Relaxed structures from a DFT study of the etch step (*Si)2(*SiH)SiH + HCl(g) → (*Si)2SiHCl + *SiH2 (HCl breaking the Si-Si dimer bond; doped with As; As in place of a subsurface Si, two bonds from the site) on Si(100)-(2×1), with one H on each dimer atom

They can include metastable forms, forms that only their symmetry keeps from distorting, and reference structures, such as a clean host or a free molecule. Many lattices were held, and may come from another functional. Learned potentials proposed many of the starting structures, and made any amorphous part.

A slab (1 As, 1 Cl, 25 H and 55 Si atoms, net moment 1 μB), relaxed in r2SCAN+rVV10 with the first 32 atoms held:
82
Lattice="10.8715 0 0 0 10.8715 0 0 0 27.5" pbc="T T F"
H 0.806 0.806 6.005
H 6.239 0.804 6
H 1.912 1.912 6.005
H 7.35 1.914 6
H 3.524 3.524 6.005
H 8.957 3.522 6
H 4.63 4.63 6.005
H 10.068 4.632 6
H 0.804 6.239 6
H 6.242 6.242 6.005
H 7.348 7.348 6.005
H 1.914 7.35 6
H 3.522 8.957 6
H 8.959 8.959 6.005
H 4.632 10.068 6
H 10.066 10.066 6.005
Si 0 0 6.928
Si 5.436 0 6.928
Si 2.718 2.718 6.928
Si 8.154 2.718 6.928
Si 0 5.436 6.928
Si 5.436 5.436 6.928
Si 2.718 8.154 6.928
Si 8.154 8.154 6.928
Si 4.077 1.359 8.287
Si 9.513 1.359 8.287
Si 1.359 4.077 8.287
Si 6.795 4.077 8.287
Si 4.077 6.795 8.287
Si 9.513 6.795 8.287
Si 1.359 9.513 8.287
Si 6.795 9.513 8.287
Si 8.132 0.02 9.638
Si 5.471 2.685 9.637
Si 10.852 2.739 9.637
Si 8.188 5.399 9.635
Si 2.685 5.471 9.637
Si 0.021 8.131 9.638
Si 5.399 8.187 9.635
Si 2.739 10.852 9.638
Si 1.355 1.355 10.902
Si 4.022 4.021 10.868
Si 6.85 6.85 10.862
Si 9.517 9.516 10.9
Si 6.797 1.352 11.071
Si 9.522 4.074 11.07
Si 1.352 6.795 11.072
Si 4.075 9.52 11.069
Si 0 -0.001 12.208
Si 2.699 2.702 12.23
As 5.437 5.438 12.161
Si 8.17 8.169 12.225
Si 8.168 2.706 12.448
Si 2.709 8.164 12.448
Si 0.001 5.433 12.472
Si 5.437 10.87 12.469
Si 9.598 1.278 13.704
Si 3.987 1.419 13.704
Si 1.425 3.99 13.71
Si 6.749 4.138 13.695
Si 4.135 6.741 13.698
Si 9.445 6.879 13.701
Si 6.88 9.443 13.701
Si 1.279 9.594 13.7
Si 2.203 0.499 14.928
Si 0.505 2.202 14.932
Si 4.92 3.232 14.859
Si 3.224 4.928 14.884
Si 7.647 5.954 14.888
Si 5.95 7.647 14.887
Si 10.368 8.666 14.917
Si 8.667 10.366 14.917
H 2.593 0.099 16.31
H 0.112 2.586 16.318
H 5.357 2.893 16.255
H 2.9 5.349 16.277
H 7.988 5.527 16.277
H 5.526 7.99 16.276
H 10.747 8.282 16.309
H 8.282 10.744 16.309
H 3.979 2.786 17.539
Cl 2.971 2.646 18.327

A slab (1 As, 1 Cl, 25 H and 55 Si atoms, net moment 1 μB), relaxed in r2SCAN+rVV10 with the first 32 atoms held:
82
Lattice="10.8715 0 0 0 10.8715 0 0 0 27.5" pbc="T T F"
H 0.806 0.806 6.005
H 6.239 0.804 6
H 1.912 1.912 6.005
H 7.35 1.914 6
H 3.524 3.524 6.005
H 8.957 3.522 6
H 4.63 4.63 6.005
H 10.068 4.632 6
H 0.804 6.239 6
H 6.242 6.242 6.005
H 7.348 7.348 6.005
H 1.914 7.35 6
H 3.522 8.957 6
H 8.959 8.959 6.005
H 4.632 10.068 6
H 10.066 10.066 6.005
Si 0 0 6.928
Si 5.436 0 6.928
Si 2.718 2.718 6.928
Si 8.154 2.718 6.928
Si 0 5.436 6.928
Si 5.436 5.436 6.928
Si 2.718 8.154 6.928
Si 8.154 8.154 6.928
Si 4.077 1.359 8.287
Si 9.513 1.359 8.287
Si 1.359 4.077 8.287
Si 6.795 4.077 8.287
Si 4.077 6.795 8.287
Si 9.513 6.795 8.287
Si 1.359 9.513 8.287
Si 6.795 9.513 8.287
Si 2.732 0 9.636
Si 8.134 0.019 9.636
Si 5.474 2.684 9.638
Si 10.87 2.732 9.637
Si 8.169 5.405 9.635
Si 2.683 5.475 9.637
Si 0.02 8.133 9.638
Si 5.405 8.167 9.634
Si 1.386 1.387 10.948
Si 4.022 4.024 10.861
Si 6.817 6.816 10.911
Si 9.516 9.517 10.901
Si 9.524 4.075 11.023
Si 4.076 9.525 11.02
Si 6.804 1.351 11.072
Si 1.353 6.802 11.075
Si 0.005 0.008 12.206
As 5.392 5.387 12.248
Si 8.162 8.162 12.222
Si 2.751 2.746 12.292
Si 8.203 2.717 12.415
Si 10.844 5.426 12.436
Si 2.715 8.207 12.414
Si 5.428 10.841 12.431
Si 9.599 1.284 13.696
Si 4.026 1.385 13.703
Si 1.388 4.01 13.711
Si 6.804 4.1 13.714
Si 4.116 6.812 13.71
Si 9.439 6.874 13.693
Si 6.873 9.44 13.691
Si 1.279 9.602 13.694
Si 2.212 0.502 14.922
Si 0.505 2.201 14.932
Si 7.654 5.949 14.902
Si 5.96 7.652 14.907
Si 10.36 8.67 14.9
Si 8.663 10.368 14.9
Si 5.546 2.601 15
Si 2.51 5.646 14.954
H 1.492 6.706 15.203
H 6.572 1.629 15.482
H 4.941 3.236 16.193
H 2.588 0.114 16.313
H 0.121 2.577 16.324
H 8.009 5.544 16.293
H 5.551 8.006 16.297
H 10.723 8.302 16.3
H 8.291 10.732 16.298
Cl 3.128 5.108 16.855

A slab (1 As, 1 Cl, 25 H and 55 Si atoms, net moment 1 μB), relaxed in r2SCAN+rVV10 with the first 32 atoms held:
82
Lattice="10.8715 0 0 0 10.8715 0 0 0 27.5" pbc="T T F"
H 0.806 0.806 6.005
H 6.239 0.804 6
H 1.912 1.912 6.005
H 7.35 1.914 6
H 3.524 3.524 6.005
H 8.957 3.522 6
H 4.63 4.63 6.005
H 10.068 4.632 6
H 0.804 6.239 6
H 6.242 6.242 6.005
H 7.348 7.348 6.005
H 1.914 7.35 6
H 3.522 8.957 6
H 8.959 8.959 6.005
H 4.632 10.068 6
H 10.066 10.066 6.005
Si 0 0 6.928
Si 5.436 0 6.928
Si 2.718 2.718 6.928
Si 8.154 2.718 6.928
Si 0 5.436 6.928
Si 5.436 5.436 6.928
Si 2.718 8.154 6.928
Si 8.154 8.154 6.928
Si 4.077 1.359 8.287
Si 9.513 1.359 8.287
Si 1.359 4.077 8.287
Si 6.795 4.077 8.287
Si 4.077 6.795 8.287
Si 9.513 6.795 8.287
Si 1.359 9.513 8.287
Si 6.795 9.513 8.287
Si 8.132 0.02 9.638
Si 5.472 2.685 9.637
Si 10.852 2.739 9.638
Si 8.188 5.399 9.635
Si 2.685 5.471 9.636
Si 0.02 8.132 9.638
Si 5.399 8.188 9.635
Si 2.739 10.852 9.638
Si 1.356 1.355 10.903
Si 4.022 4.021 10.866
Si 6.85 6.851 10.861
Si 9.516 9.516 10.9
Si 6.796 1.351 11.072
Si 9.521 4.074 11.07
Si 1.352 6.796 11.071
Si 4.075 9.521 11.071
Si 0 -0.001 12.208
Si 2.704 2.7 12.232
As 5.438 5.437 12.16
Si 8.17 8.169 12.225
Si 8.164 2.707 12.448
Si 2.706 8.165 12.449
Si 5.434 0 12.473
Si 0.001 5.435 12.471
Si 9.594 1.277 13.7
Si 3.991 1.425 13.711
Si 1.423 3.987 13.707
Si 6.741 4.135 13.695
Si 4.139 6.746 13.695
Si 9.444 6.879 13.701
Si 6.879 9.444 13.701
Si 1.278 9.595 13.702
Si 2.202 0.501 14.929
Si 0.5 2.201 14.927
Si 4.932 3.222 14.887
Si 3.236 4.918 14.864
Si 7.648 5.949 14.885
Si 5.954 7.646 14.888
Si 10.366 8.666 14.917
Si 8.666 10.367 14.917
H 2.584 0.104 16.315
H 0.101 2.588 16.311
H 5.366 2.896 16.275
H 2.897 5.363 16.259
H 7.989 5.524 16.274
H 5.526 7.987 16.276
H 10.746 8.281 16.308
H 8.281 10.747 16.309
H 2.836 3.963 17.613
Cl 2.758 2.823 18.2

A slab (1 As, 1 Cl, 25 H and 55 Si atoms, net moment 1 μB), relaxed in r2SCAN+rVV10 with the first 32 atoms held:
82
Lattice="10.8715 0 0 0 10.8715 0 0 0 27.5" pbc="T T F"
H 0.806 0.806 6.005
H 6.239 0.804 6
H 1.912 1.912 6.005
H 7.35 1.914 6
H 3.524 3.524 6.005
H 8.957 3.522 6
H 4.63 4.63 6.005
H 10.068 4.632 6
H 0.804 6.239 6
H 6.242 6.242 6.005
H 7.348 7.348 6.005
H 1.914 7.35 6
H 3.522 8.957 6
H 8.959 8.959 6.005
H 4.632 10.068 6
H 10.066 10.066 6.005
Si 0 0 6.928
Si 5.436 0 6.928
Si 2.718 2.718 6.928
Si 8.154 2.718 6.928
Si 0 5.436 6.928
Si 5.436 5.436 6.928
Si 2.718 8.154 6.928
Si 8.154 8.154 6.928
Si 4.077 1.359 8.287
Si 9.513 1.359 8.287
Si 1.359 4.077 8.287
Si 6.795 4.077 8.287
Si 4.077 6.795 8.287
Si 9.513 6.795 8.287
Si 1.359 9.513 8.287
Si 6.795 9.513 8.287
Si 8.132 0.02 9.638
Si 5.472 2.685 9.636
Si 10.852 2.739 9.638
Si 8.188 5.399 9.635
Si 2.685 5.471 9.636
Si 0.021 8.132 9.638
Si 5.399 8.188 9.635
Si 2.739 10.852 9.638
Si 1.356 1.355 10.903
Si 4.021 4.021 10.866
Si 6.851 6.85 10.86
Si 9.517 9.516 10.9
Si 6.796 1.352 11.071
Si 9.522 4.074 11.07
Si 1.352 6.795 11.071
Si 4.075 9.52 11.07
Si 2.7 2.703 12.231
As 5.438 5.437 12.159
Si 8.17 8.169 12.223
Si 0 10.87 12.208
Si 8.167 2.705 12.448
Si 2.709 8.163 12.448
Si 5.436 -0.001 12.471
Si 0.002 5.433 12.472
Si 9.597 1.277 13.702
Si 3.989 1.421 13.706
Si 1.426 3.99 13.711
Si 6.748 4.139 13.693
Si 4.137 6.74 13.695
Si 9.445 6.879 13.699
Si 6.88 9.443 13.7
Si 1.278 9.593 13.7
Si 2.202 0.498 14.926
Si 0.503 2.201 14.929
Si 4.921 3.236 14.862
Si 3.224 4.931 14.886
Si 7.648 5.954 14.886
Si 5.951 7.647 14.885
Si 10.367 8.665 14.916
Si 8.667 10.365 14.916
H 2.589 0.098 16.309
H 0.107 2.583 16.315
H 5.369 2.897 16.256
H 2.898 5.365 16.275
H 7.99 5.526 16.274
H 5.526 7.989 16.274
H 10.746 8.279 16.307
H 8.281 10.744 16.307
H 3.973 2.806 17.577
Cl 2.827 2.745 18.155

A slab (1 As, 1 Cl, 25 H and 55 Si atoms, net moment 1 μB), relaxed in r2SCAN+rVV10 with the first 32 atoms held:
82
Lattice="10.8715 0 0 0 10.8715 0 0 0 27.5" pbc="T T F"
H 0.806 0.806 6.006
H 6.239 0.804 6
H 1.912 1.912 6.006
H 7.35 1.914 6
H 3.524 3.524 6.006
H 8.957 3.522 6
H 4.63 4.63 6.006
H 10.068 4.632 6
H 0.804 6.239 6
H 6.242 6.242 6.006
H 7.348 7.348 6.006
H 1.914 7.35 6
H 3.522 8.957 6
H 8.959 8.959 6.006
H 4.632 10.068 6
H 10.066 10.066 6.006
Si 0 0 6.928
Si 5.436 0 6.928
Si 2.718 2.718 6.928
Si 8.154 2.718 6.928
Si 0 5.436 6.928
Si 5.436 5.436 6.928
Si 2.718 8.154 6.928
Si 8.154 8.154 6.928
Si 4.077 1.359 8.287
Si 9.513 1.359 8.287
Si 1.359 4.077 8.287
Si 6.795 4.077 8.287
Si 4.077 6.795 8.287
Si 9.513 6.795 8.287
Si 1.359 9.513 8.287
Si 6.795 9.513 8.287
Si 8.135 0.018 9.638
Si 5.475 2.683 9.638
Si 10.87 2.733 9.637
Si 8.168 5.406 9.636
Si 2.684 5.474 9.638
Si 0.019 8.133 9.639
Si 5.407 8.168 9.636
Si 2.731 10.87 9.638
Si 4.022 4.023 10.864
Si 6.817 6.817 10.914
Si 9.517 9.517 10.903
Si 1.384 1.386 10.95
Si 9.522 4.073 11.023
Si 4.077 9.523 11.024
Si 6.805 1.349 11.074
Si 1.352 6.802 11.075
Si 0.006 0.006 12.212
As 5.391 5.387 12.25
Si 8.164 8.161 12.227
Si 2.751 2.744 12.296
Si 8.203 2.714 12.418
Si 10.844 5.425 12.437
Si 2.717 8.202 12.42
Si 5.429 10.841 12.436
Si 9.598 1.28 13.701
Si 4.026 1.384 13.709
Si 1.385 4.007 13.714
Si 6.802 4.099 13.713
Si 4.118 6.807 13.72
Si 9.442 6.871 13.698
Si 6.873 9.437 13.698
Si 1.281 9.598 13.701
Si 2.213 0.5 14.927
Si 0.503 2.198 14.936
Si 7.657 5.945 14.904
Si 5.964 7.647 14.917
Si 10.359 8.669 14.906
Si 8.66 10.367 14.907
Si 5.528 2.621 15.007
Si 2.503 5.644 14.959
H 1.485 6.71 15.185
H 6.542 1.665 15.543
H 4.896 3.296 16.164
H 2.588 0.117 16.32
H 0.121 2.576 16.328
H 8.008 5.534 16.295
H 5.552 7.998 16.307
H 10.722 8.305 16.306
H 8.287 10.733 16.304
Cl 3.07 5.119 16.881
